Relaxed point defects in Zr10NiSnSb4 (I422)

Each is one defect in a periodic cell, named by the atoms that it adds and removes. Nearby atoms may have rearranged, and its site needn't be the most stable one. Unless it was free, the lattice is the bulk crystal's, which may come from another functional.

One Zr vacancy (Ni4Sb16Sn4Zr39), relaxed in r2SCAN:
63
Lattice="11.1531 0 0 -5.5766 -5.5766 8.3177 -16.7297 -16.7297 2.7726" pbc="T T T"
Ni 0.004 -0.031 0.006
Zr 5.576 -0.009 0.01
Zr -0.851 -2.42 1.329
Zr -4.713 -7.931 1.412
Sb -1.806 -7.377 1.361
Zr 3.179 -6.451 1.41
Zr -3.181 -4.719 1.417
Sb 1.831 -3.767 1.372
Zr 4.726 -3.156 1.443
Sb 7.408 -1.81 1.4
Sn -11.151 -11.153 2.772
Zr -0.001 -5.568 2.763
Ni 5.581 -5.546 2.766
Sb -7.366 -12.931 4.045
Sb -3.786 -9.376 4.026
Zr -14.334 -17.587 4.127
Zr -7.975 -15.855 4.135
Zr -4.713 -14.375 4.133
Zr -6.439 -7.94 4.118
Zr -3.166 -6.449 4.109
Zr 3.193 -4.717 4.114
Zr 6.44 -3.147 4.144
Sb -12.959 -14.929 4.184
Zr -10.287 -13.56 4.221
Zr -2.357 -12.033 4.219
Zr -8.794 -10.276 4.217
Zr -0.865 -8.744 4.196
Sb 1.814 -7.381 4.155
Sb -1.824 -3.753 4.158
Zr -5.572 -11.151 5.379
Ni -0.004 -11.154 5.536
Sn -5.552 -5.576 5.545
Zr -0.01 -5.577 5.545
Sn -16.742 -16.748 5.566
Zr -11.147 -16.735 5.592
Zr -6.456 -14.315 6.948
Zr -12.032 -13.568 6.914
Sb -3.785 -12.965 6.87
Zr -8.749 -12.015 6.872
Zr -2.424 -10.294 6.861
Sb -7.38 -9.351 6.866
Zr 0.868 -8.735 6.89
Zr -4.713 -8.006 6.945
Sb -1.824 -7.4 6.931
Zr -15.861 -19.148 6.972
Sb -12.956 -18.532 6.997
Zr -8.001 -17.588 7.001
Zr -14.326 -15.868 6.99
Sb -9.361 -14.917 6.993
Zr 3.193 -6.436 6.976
Zr -3.166 -4.704 6.981
Ni -5.581 -16.729 8.327
Zr -5.571 -11.147 8.27
Sn -0.013 -11.134 8.297
Zr -11.149 -16.732 8.483
Zr -14.37 -17.606 9.646
Zr -7.934 -15.849 9.643
Zr -4.711 -14.322 9.641
Sb -14.916 -20.501 9.708
Zr -12.016 -19.942 9.744
Zr -17.595 -19.139 9.666
Sb -9.363 -18.506 9.836
Sb -12.943 -14.952 9.817

One Ni vacancy (Ni3Sb16Sn4Zr40, net moment 0.5 μB), relaxed in r2SCAN:
63
Lattice="11.1531 0 0 -5.5766 -5.5766 8.3177 -16.7297 -16.7297 2.7726" pbc="T T T"
Zr 5.58 0 0
Zr -0.845 -2.442 1.331
Zr -4.721 -7.986 1.438
Sb -1.822 -7.398 1.39
Zr 3.169 -6.436 1.437
Zr -3.162 -4.722 1.442
Sb 1.835 -3.759 1.388
Zr 4.72 -3.165 1.442
Sb 7.396 -1.836 1.391
Sn -11.152 -11.155 2.754
Zr -5.576 -11.151 2.774
Zr 0.004 -5.572 2.772
Ni 5.572 -5.577 2.809
Zr -14.287 -17.576 4.107
Zr -8.02 -15.879 4.11
Zr -4.729 -14.283 4.112
Zr -6.432 -7.979 4.124
Zr -3.175 -6.431 4.127
Zr 3.174 -4.723 4.128
Zr 6.431 -3.179 4.131
Sb -12.971 -14.894 4.159
Zr -10.299 -13.555 4.201
Sb -7.411 -12.968 4.16
Zr -2.402 -12.005 4.201
Zr -8.755 -10.295 4.198
Sb -3.754 -9.332 4.167
Zr -0.855 -8.756 4.199
Sb 1.818 -7.398 4.165
Sb -1.82 -3.755 4.161
Zr -11.156 -16.73 5.536
Sn -5.578 -16.727 5.511
Ni -11.147 -11.153 5.545
Zr -5.58 -11.153 5.545
Sn -5.578 -5.579 5.579
Zr -0.002 -5.577 5.555
Sb -12.974 -18.551 6.929
Sb -9.335 -14.908 6.925
Zr -12.009 -13.55 6.891
Sb -3.754 -12.974 6.923
Zr -8.755 -12.011 6.892
Zr -2.402 -10.301 6.889
Sb -7.411 -9.338 6.93
Zr 0.854 -8.751 6.889
Sb -1.817 -7.413 6.931
Zr -15.875 -19.128 6.959
Zr -7.979 -17.583 6.962
Zr -14.329 -15.875 6.963
Zr -6.432 -14.327 6.967
Zr -4.729 -8.023 6.978
Zr 3.133 -6.427 6.98
Zr -3.134 -4.731 6.983
Zr -11.149 -16.734 8.318
Ni -5.581 -16.73 8.282
Sn -11.152 -11.152 8.336
Zr -5.576 -11.155 8.317
Zr -17.586 -19.141 9.649
Zr -14.315 -17.584 9.648
Sb -14.91 -20.471 9.699
Sb -9.319 -18.547 9.702
Zr -7.985 -15.871 9.654
Sb -12.975 -14.909 9.7
Zr -4.721 -14.32 9.652
Zr -11.998 -19.864 9.76

One Sn vacancy (Ni4Sb16Sn3Zr40, net moment 0.1 μB), relaxed in r2SCAN:
63
Lattice="11.1531 0 0 -5.5766 -5.5766 8.3177 -16.7297 -16.7297 2.7726" pbc="T T T"
Zr -4.72 -7.987 1.432
Sb -1.825 -7.398 1.37
Zr 3.174 -6.427 1.436
Zr -3.152 -4.705 1.424
Sb 1.813 -3.736 1.396
Zr 4.713 -3.161 1.433
Zr -0.799 -2.248 1.362
Sb 7.414 -1.814 1.398
Zr -11.146 -16.727 2.781
Sn -11.161 -11.166 2.799
Zr -5.586 -11.165 2.773
Zr -0.003 -5.579 2.767
Ni 5.573 -5.54 2.771
Zr -14.472 -17.53 4.144
Zr -7.828 -15.936 4.144
Zr -4.777 -14.488 4.141
Zr -6.439 -7.985 4.115
Zr -3.17 -6.424 4.109
Zr 3.144 -4.694 4.114
Sb -1.814 -3.732 4.138
Zr 6.444 -3.145 4.111
Sb -12.989 -14.921 4.174
Zr -10.286 -13.584 4.207
Sb -7.391 -12.998 4.18
Zr -2.433 -12.036 4.204
Zr -8.747 -10.306 4.209
Sb -3.76 -9.335 4.156
Zr -0.862 -8.744 4.202
Sb 1.817 -7.395 4.162
Zr -11.15 -16.73 5.545
Ni -11.156 -11.189 5.546
Zr -0.009 -5.564 5.544
Sn 5.569 -5.563 5.519
Zr -5.58 -11.151 5.55
Zr -15.93 -18.972 6.948
Sb -12.989 -18.538 6.916
Zr -7.828 -17.524 6.946
Zr -14.472 -15.929 6.946
Sb -9.316 -14.916 6.92
Zr -12.017 -13.569 6.884
Sb -3.763 -12.994 6.921
Zr -8.729 -12.024 6.894
Zr -2.403 -10.303 6.882
Sb -7.401 -9.332 6.947
Zr 0.856 -8.743 6.886
Sb -1.82 -7.4 6.946
Zr -6.375 -14.481 6.956
Zr -4.724 -7.982 6.964
Zr 3.159 -6.428 6.968
Zr -3.166 -4.721 6.977
Zr -11.147 -16.732 8.309
Ni -5.582 -16.733 8.35
Sn -11.145 -11.153 8.318
Zr -5.567 -11.153 8.318
Ni 5.571 -5.573 8.286
Sb -14.904 -20.479 9.705
Zr -12.009 -19.885 9.746
Zr -17.585 -19.151 9.662
Sb -9.327 -18.557 9.702
Zr -14.319 -17.585 9.658
Zr -7.994 -15.878 9.667
Sb -12.973 -14.906 9.689
Zr -4.724 -14.324 9.672

One Sb vacancy (Ni4Sb15Sn4Zr40, net moment 0.8 μB), relaxed in r2SCAN:
63
Lattice="11.1531 0 0 -5.5766 -5.5766 8.3177 -16.7297 -16.7297 2.7726" pbc="T T T"
Zr -4.726 -7.984 1.378
Sb -1.827 -7.421 1.397
Zr 3.165 -6.432 1.427
Zr -3.165 -4.734 1.438
Sb 1.807 -3.758 1.416
Zr 4.717 -3.173 1.425
Zr -0.87 -2.407 1.371
Sb 7.401 -1.819 1.373
Sn -11.14 -11.154 2.75
Ni -5.583 -16.704 2.782
Zr -5.332 -10.92 2.818
Ni -5.562 -5.599 2.778
Zr -0.024 -5.581 2.768
Zr -14.304 -17.583 4.115
Zr -7.944 -15.833 4.095
Sb -12.932 -14.899 4.145
Zr -4.673 -14.323 4.115
Zr -6.472 -7.939 4.087
Sb 1.752 -7.422 4.136
Zr -3.27 -6.592 4.095
Zr 3.155 -4.715 4.119
Zr 6.418 -3.162 4.111
Zr -10.226 -13.532 4.188
Sb -7.262 -12.859 4.155
Zr -2.364 -12.006 4.223
Zr -8.749 -10.285 4.196
Zr -1.025 -8.835 4.2
Sb -1.859 -3.809 4.17
Sn -16.711 -16.718 5.541
Zr -11.145 -16.733 5.532
Ni -0.014 -11.139 5.521
Zr -5.342 -10.901 5.487
Zr -0.006 -5.578 5.551
Sn 5.564 -5.564 5.554
Sb -12.967 -18.538 6.944
Zr -7.973 -17.61 6.935
Sb -9.312 -14.913 6.883
Zr -11.989 -13.558 6.874
Sb -3.743 -12.966 6.915
Zr -8.72 -12.001 6.873
Zr -2.412 -10.302 6.936
Sb -7.409 -9.314 6.915
Zr 0.837 -8.75 6.855
Sb -1.86 -7.407 6.884
Zr -15.88 -19.135 6.974
Zr -14.304 -15.863 6.966
Zr -6.416 -14.3 6.951
Zr -4.758 -7.946 7.029
Zr 3.146 -6.425 6.965
Zr -3.177 -4.713 6.98
Ni -16.698 -16.729 8.298
Sn -11.141 -11.149 8.306
Zr -5.578 -11.143 8.275
Zr 0.004 -5.589 8.291
Zr -11.122 -16.708 8.352
Zr -17.572 -19.154 9.646
Zr -7.933 -15.894 9.584
Zr -4.715 -14.316 9.649
Sb -14.895 -20.476 9.698
Sb -9.304 -18.54 9.713
Zr -14.305 -17.575 9.664
Sb -12.968 -14.903 9.708
Zr -11.989 -19.876 9.755
